Relaxed structures: Fm-3m Rh(110) on R-3c Ti2O3(01-12)

8 cells of Rh(110) on 3 of Ti2O3(01-12), with [1-10] along [01-1-1]; the film is strained by +1.6% and +0.6% in the plane and −0.3% along its normal. The learned potential PET-MAD placed the film on the substrate, for up to three pairs of terminations. DFT then relaxed up to 6 Å on each side of the interface, with the rest of the substrate held and the rest of the film rigid, and the same atoms of each slab alone.

The interface (O72Rh72Ti48), relaxed in r2SCAN+rVV10:
192
Lattice="0 5.4497 0 -15.2701 0 0 0 0 40.32" pbc="T T F"
O -11.894 0.834 7.304
O -6.804 0.834 7.304
O -1.713 0.834 7.304
O -11.008 3.56 7.296
O -5.918 3.56 7.296
O -0.828 3.56 7.296
Ti -12.526 2.543 7.864
Ti -7.436 2.543 7.864
Ti -2.346 2.543 7.864
Ti -10.375 5.265 7.869
Ti -5.285 5.265 7.869
Ti -0.195 5.265 7.869
O -14.295 1.378 8.351
O -9.205 1.378 8.351
O -4.115 1.378 8.351
O -13.697 4.102 8.357
O -8.607 4.102 8.357
O -3.517 4.102 8.357
Ti -12.705 0.233 9.086
Ti -7.615 0.233 9.086
Ti -2.525 0.233 9.086
Ti -10.199 2.956 9.079
Ti -5.109 2.956 9.079
Ti -0.019 2.956 9.079
O -11.928 2.046 9.667
O -6.838 2.046 9.667
O -1.748 2.046 9.667
O -10.978 4.769 9.669
O -5.888 4.769 9.669
O -0.798 4.769 9.669
O -13.521 0.141 10.988
O -8.431 0.141 10.988
O -3.341 0.141 10.988
O -14.473 2.864 10.986
O -9.383 2.864 10.986
O -4.293 2.864 10.986
Ti -12.753 1.969 11.487
Ti -7.663 1.969 11.487
Ti -2.573 1.969 11.487
Ti -15.242 4.691 11.487
Ti -10.152 4.691 11.487
Ti -5.062 4.691 11.487
O -11.124 0.87 12.164
O -6.034 0.87 12.164
O -0.944 0.87 12.164
O -11.781 3.595 12.164
O -6.691 3.595 12.164
O -1.601 3.595 12.164
Ti -10.18 2.497 12.867
Ti -5.09 2.497 12.867
Ti 0 2.497 12.867
Ti -12.725 5.222 12.867
Ti -7.635 5.222 12.867
Ti -2.545 5.222 12.867
O -13.526 1.617 13.332
O -8.436 1.617 13.332
O -3.346 1.617 13.332
O -14.469 4.342 13.332
O -9.379 4.342 13.332
O -4.289 4.342 13.332
O -10.981 2.499 14.709
O -5.891 2.499 14.709
O -0.801 2.499 14.709
O -11.924 5.224 14.709
O -6.834 5.224 14.709
O -1.744 5.224 14.709
Ti -12.725 1.619 15.174
Ti -7.635 1.619 15.174
Ti -2.545 1.619 15.174
Ti -10.18 4.344 15.174
Ti -5.09 4.344 15.174
Ti 0 4.344 15.174
O -14.31 0.503 15.842
O -9.249 0.538 15.837
O -4.151 0.525 15.828
O -3.505 3.228 15.842
O -13.663 3.25 15.828
O -8.566 3.263 15.837
Ti -15.255 2.107 16.543
Ti -2.56 4.832 16.544
Ti -5.122 2.111 16.572
Ti -10.15 2.17 16.619
Ti -12.694 4.836 16.572
Ti -7.665 4.895 16.619
O -1.723 1.203 17.02
O -0.822 3.928 17.02
O -11.909 1.238 17.054
O -6.829 1.241 17.071
O -10.986 3.966 17.071
O -5.905 3.963 17.054
O -14.401 2.176 18.257
O -9.261 2.247 18.318
O -4.243 2.177 18.329
O -13.573 4.901 18.329
O -3.414 4.901 18.257
O -8.555 4.972 18.318
Ti -12.78 1.343 18.844
Ti -2.583 1.347 18.832
Ti -15.233 4.072 18.832
Ti -5.036 4.068 18.844
Ti -7.724 1.35 19.032
Ti -10.092 4.075 19.031
O -0.993 0.107 19.543
O -1.553 2.832 19.543
O -5.975 0.132 19.559
O -11.841 2.857 19.558
O -11.234 0.157 19.735
O -6.582 2.882 19.735
O -13.672 0.799 20.541
O -3.277 0.769 20.461
Ti -5.023 1.674 20.545
O -14.539 3.494 20.461
O -4.144 3.523 20.541
Ti -12.793 4.399 20.545
O -8.199 0.712 20.64
O -9.618 3.437 20.64
Ti -0.163 1.681 20.704
Ti -2.384 4.406 20.703
Ti -10.78 1.776 21.138
Ti -7.037 4.501 21.138
Rh -8.939 0.914 22.538
Rh -1.247 0.942 22.533
Rh -12.726 0.972 22.473
Rh -8.88 3.639 22.538
Rh -5.093 3.697 22.473
Rh -1.302 3.666 22.533
Rh -5.152 0.906 22.592
Rh -12.667 3.631 22.592
Rh -14.635 2.297 23.838
Rh -10.82 2.263 23.827
Rh -6.999 2.283 23.831
Rh -3.178 2.284 23.84
Rh -14.641 5.009 23.839
Rh -10.821 5.007 23.831
Rh -6.999 4.988 23.827
Rh -3.185 5.022 23.838
Rh -12.729 0.912 25.129
Rh -8.901 0.909 25.137
Rh -8.918 3.634 25.137
Rh -5.09 3.637 25.129
Rh -5.095 0.922 25.216
Rh -1.278 0.917 25.2
Rh -12.724 3.647 25.216
Rh -1.27 3.642 25.201
Rh -14.63 2.277 26.518
Rh -10.809 2.277 26.53
Rh -7.005 2.289 26.506
Rh -3.188 2.287 26.506
Rh -14.631 5.012 26.506
Rh -10.814 5.014 26.506
Rh -7.01 5.002 26.53
Rh -3.189 5.002 26.518
Rh -12.727 0.922 27.848
Rh -8.91 0.922 27.848
Rh -5.092 0.922 27.848
Rh -1.275 0.922 27.848
Rh -12.727 3.647 27.848
Rh -8.91 3.647 27.848
Rh -5.092 3.647 27.848
Rh -1.275 3.647 27.848
Rh -14.636 2.284 29.136
Rh -10.819 2.284 29.136
Rh -7.001 2.284 29.136
Rh -3.183 2.284 29.136
Rh -14.636 5.009 29.136
Rh -10.819 5.009 29.136
Rh -7.001 5.009 29.136
Rh -3.183 5.009 29.136
Rh -12.723 0.923 30.502
Rh -8.906 0.923 30.502
Rh -5.088 0.923 30.502
Rh -1.271 0.923 30.502
Rh -12.723 3.648 30.502
Rh -8.906 3.648 30.502
Rh -5.088 3.648 30.502
Rh -1.271 3.648 30.502
Rh -14.633 2.281 31.857
Rh -10.815 2.281 31.857
Rh -6.998 2.281 31.857
Rh -3.18 2.281 31.857
Rh -14.633 5.006 31.857
Rh -10.815 5.006 31.857
Rh -6.998 5.006 31.857
Rh -3.18 5.006 31.857
Rh -12.723 0.918 33.042
Rh -8.906 0.918 33.042
Rh -5.088 0.918 33.042
Rh -1.271 0.918 33.042
Rh -12.723 3.643 33.042
Rh -8.906 3.643 33.042
Rh -5.088 3.643 33.042
Rh -1.271 3.643 33.042

The strained slab of Fm-3m Rh(110) alone (Rh72), relaxed in r2SCAN+rVV10:
72
Lattice="0 5.4497 0 -15.2701 0 0 0 0 24" pbc="T T F"
Rh -12.731 0.907 6.8
Rh -8.913 0.907 6.8
Rh -5.096 0.907 6.8
Rh -1.278 0.907 6.8
Rh -12.731 3.632 6.8
Rh -8.913 3.632 6.8
Rh -5.096 3.632 6.8
Rh -1.278 3.632 6.8
Rh -14.64 2.269 8.003
Rh -10.822 2.269 8.003
Rh -7.005 2.269 8.003
Rh -3.187 2.269 8.003
Rh -14.64 4.994 8.003
Rh -10.822 4.994 8.003
Rh -7.005 4.994 8.003
Rh -3.187 4.994 8.003
Rh -12.731 0.908 9.337
Rh -8.914 0.908 9.337
Rh -5.096 0.908 9.337
Rh -1.279 0.908 9.337
Rh -12.731 3.632 9.337
Rh -8.914 3.632 9.337
Rh -5.096 3.632 9.337
Rh -1.278 3.632 9.337
Rh -14.64 2.27 10.7
Rh -10.822 2.27 10.7
Rh -7.005 2.27 10.7
Rh -3.187 2.27 10.7
Rh -14.64 4.995 10.7
Rh -10.822 4.995 10.7
Rh -7.005 4.995 10.7
Rh -3.187 4.995 10.7
Rh -12.732 0.908 12.011
Rh -8.914 0.908 12.011
Rh -5.097 0.908 12.011
Rh -1.279 0.908 12.011
Rh -12.732 3.633 12.011
Rh -8.914 3.633 12.011
Rh -5.097 3.633 12.011
Rh -1.279 3.633 12.011
Rh -14.64 2.269 13.299
Rh -10.823 2.269 13.299
Rh -7.005 2.269 13.299
Rh -3.188 2.269 13.299
Rh -14.64 4.994 13.299
Rh -10.823 4.994 13.299
Rh -7.005 4.994 13.299
Rh -3.188 4.994 13.299
Rh -12.728 0.909 14.665
Rh -8.91 0.909 14.665
Rh -5.093 0.909 14.665
Rh -1.275 0.909 14.665
Rh -12.728 3.634 14.665
Rh -8.91 3.634 14.665
Rh -5.093 3.634 14.665
Rh -1.275 3.634 14.665
Rh -14.637 2.267 16.02
Rh -10.819 2.267 16.02
Rh -7.002 2.267 16.02
Rh -3.184 2.267 16.02
Rh -14.637 4.992 16.02
Rh -10.819 4.992 16.02
Rh -7.002 4.992 16.02
Rh -3.184 4.992 16.02
Rh -12.727 0.903 17.205
Rh -8.91 0.903 17.205
Rh -5.092 0.903 17.205
Rh -1.275 0.903 17.205
Rh -12.727 3.628 17.205
Rh -8.91 3.628 17.205
Rh -5.092 3.628 17.205
Rh -1.275 3.628 17.205
